Relaxed point defects in Cd7ZnTe8 (F-43m)

Each is one defect in a periodic cell, named by the atoms that it adds and removes. Nearby atoms may have rearranged, and its site needn't be the most stable one. Unless it was free, the lattice is the bulk crystal's, which may come from another functional.

One interstitial O atom (Cd28OTe32Zn4), relaxed in r2SCAN+rVV10 with the lattice free:
65
Lattice="-0.026 0.0386 -12.9424 12.9439 -0.0386 0.026 12.9565 -12.9657 -12.8778" pbc="T T T"
Te 17.823 -11.419 -24.268
Cd 22.503 -12.934 -22.693
Cd 16.132 -12.936 -22.565
Cd 12.914 -9.703 -22.579
Te 20.979 -11.31 -20.98
Te 14.461 -11.369 -20.911
Zn 25.713 -12.916 -19.481
Cd 16.141 -9.672 -19.395
Zn 19.452 -6.55 -19.371
Cd 19.405 -12.96 -19.347
Cd 22.649 -9.749 -19.338
Te 24.314 -11.413 -17.786
Te 17.786 -11.288 -17.769
Te 14.523 -8.065 -17.755
Te 8.04 -8.029 -17.827
Te 17.951 -5.055 -17.756
Cd 9.703 -6.437 -16.177
Cd 22.651 -12.976 -16.116
Cd 16.205 -12.835 -16.076
Cd 12.886 -9.673 -16.134
Cd 19.448 -9.737 -16.109
Cd 16.177 -6.52 -16.097
Cd 6.451 -3.214 -16.134
Cd 12.926 -3.4 -15.938
Te 14.512 -11.291 -14.492
Te 17.798 -8.148 -14.48
Te 11.351 -7.995 -14.458
Te 8.076 -4.842 -14.523
Te 20.949 -11.455 -14.43
Te 14.517 -5.048 -14.334
Cd 22.623 -9.74 -12.917
Cd 19.402 -6.5 -12.876
Cd 3.223 -3.213 -12.91
Cd 9.703 -3.242 -12.878
Cd 25.875 -12.998 -12.847
Cd 16.172 -9.74 -12.828
Zn 12.908 -6.546 -12.83
Te 7.919 -1.569 -11.442
Te 24.242 -11.347 -11.275
Te 14.48 -8.064 -11.301
Te 21.016 -8.13 -11.263
Te 11.384 -4.929 -11.339
Te 17.779 -4.879 -11.26
Te 14.514 -1.622 -11.305
Cd 19.363 -9.74 -9.656
Cd 9.692 -6.461 -9.668
Cd 6.477 -3.238 -9.659
Cd 16.128 -6.475 -9.632
Cd 12.874 -3.194 -9.642
Te 11.204 -1.497 -8.156
Te 4.816 -1.612 -8.074
Te 11.318 -8.091 -8.044
Te 17.848 -8.034 -7.985
Te 8.017 -4.929 -7.98
Te 14.535 -4.81 -8.028
Cd 9.713 -3.195 -6.491
Cd 12.936 -6.465 -6.425
Cd 3.431 -3.41 -6.43
O 13.498 -1.52 -5.894
Te 11.33 -4.808 -4.83
Te 8.055 -1.623 -4.847
Te 14.805 -1.978 -4.561
Te 4.867 -1.566 -1.577
Te 11.309 -1.649 -1.599
Zn 6.419 -0.033 -0.025
